Relaxed surfaces of CoPdPt2 (R3m)

Miller indices refer to the conventional cell with roughly a = 2.7 Å, c = 26.4 Å. A slab's termination, or an adsorbate's site, needn't be the most stable one. Unless it was free, the lattice is the bulk crystal's, which may come from another functional.

A (0001) slab (CoPdPt2, net moment 3 μB), relaxed in r2SCAN with the first 2 atoms held:
4
Lattice="2.72 0 0 -1.36 2.3556 0 0 0 20.7808" pbc="T T F"
Pt 0 0 5.88
Co 0 1.57 7.963
Pd 1.36 0.785 10.005
Pt 0 0 12.384

A (0001) slab with H2O added as an adsorbate (Co7H2OPd7Pt14, net moment 20.4 μB), relaxed in r2SCAN with the first 14 atoms held:
31
Lattice="-1.36 7.0669 0 -6.8001 2.3556 0 0 0 20.7808" pbc="T T F"
Pt 0 0 5.88
Pt -4.08 2.356 5.88
Pt -1.36 2.356 5.88
Pt -5.44 4.711 5.88
Pt -2.72 4.711 5.88
Pt -6.8 7.067 5.88
Pt -4.08 7.067 5.88
Co -2.72 1.57 7.963
Co -6.8 3.926 7.963
Co -4.08 3.926 7.963
Co -1.36 3.926 7.963
Co -5.44 6.282 7.963
Co -2.72 6.282 7.963
Co -6.8 8.637 7.963
Pd -1.366 0.786 10
Pd -5.436 3.146 10.018
Pd -2.716 3.137 10.01
Pd -6.8 5.496 9.994
Pd -4.079 5.492 9.999
Pd -1.358 5.502 9.999
Pd -5.448 7.851 10.011
Pt -4.091 2.363 12.353
Pt -1.353 2.363 12.38
Pt -5.455 4.725 12.377
Pt -2.724 4.726 12.367
Pt -6.81 7.06 12.38
Pt -4.078 7.062 12.369
Pt -1.377 7.069 12.368
O -3.95 2.263 14.806
H -3.016 2.508 14.86
H -5.312 8.365 14.867

A (0001) slab with H2O added as an adsorbate (Co7H2OPd7Pt14, net moment 20.6 μB), relaxed in r2SCAN with the first 14 atoms held:
31
Lattice="-1.36 7.0669 0 -6.8001 2.3556 0 0 0 20.7808" pbc="T T F"
Pt 0 0 5.881
Pt -4.08 2.356 5.881
Pt -1.36 2.356 5.881
Pt -5.44 4.711 5.881
Pt -2.72 4.711 5.881
Pt -6.8 7.067 5.881
Pt -4.08 7.067 5.881
Pd -1.36 0.785 8.258
Pd -5.44 3.141 8.258
Pd -2.72 3.141 8.258
Pd -6.8 5.496 8.258
Pd -4.08 5.496 8.258
Pd -1.36 5.496 8.258
Pd -5.44 7.852 8.258
Co -2.707 1.497 10.283
Co -6.802 3.875 10.301
Co -4.025 3.977 10.283
Co -1.333 3.96 10.297
Co -5.482 6.309 10.292
Co -2.706 6.309 10.3
Co -6.866 8.666 10.293
Pt -4.073 2.372 12.344
Pt -6.802 2.376 12.418
Pt -1.359 2.373 12.366
Pt -5.437 4.73 12.365
Pt -2.72 4.719 12.394
Pt -6.798 7.079 12.399
Pt -4.085 7.08 12.398
H -1.986 6.234 15.108
H -7.277 8.795 15.083
O -8.112 9.278 15.073

A (0001) slab with NH3 added as an adsorbate (Co7H3NPd7Pt14, net moment 20.2 μB), relaxed in r2SCAN with the first 14 atoms held:
32
Lattice="-1.36 7.0669 0 -6.8001 2.3556 0 0 0 20.7808" pbc="T T F"
Pt 0 0 5.88
Pt -4.08 2.356 5.88
Pt -1.36 2.356 5.88
Pt -5.44 4.711 5.88
Pt -2.72 4.711 5.88
Pt -6.8 7.067 5.88
Pt -4.08 7.067 5.88
Co -2.72 1.57 7.963
Co -6.8 3.926 7.963
Co -4.08 3.926 7.963
Co -1.36 3.926 7.963
Co -5.44 6.282 7.963
Co -2.72 6.282 7.963
Co -6.8 8.637 7.963
Pd -1.355 0.778 10.044
Pd -5.448 3.14 10.044
Pd -2.72 3.141 9.985
Pd -6.806 5.497 9.995
Pd -4.078 5.491 9.995
Pd -1.357 5.504 10.044
Pd -5.437 7.856 9.995
Pt 0 0 12.412
Pt -4.057 2.36 12.378
Pt -1.375 2.374 12.378
Pt -5.437 4.736 12.381
Pt -2.728 4.689 12.378
Pt -6.78 7.051 12.381
Pt -4.104 7.057 12.381
N 0 0 14.507
H -0.714 0.648 14.825
H -5.882 2.65 14.825
H -1.564 6.124 14.825
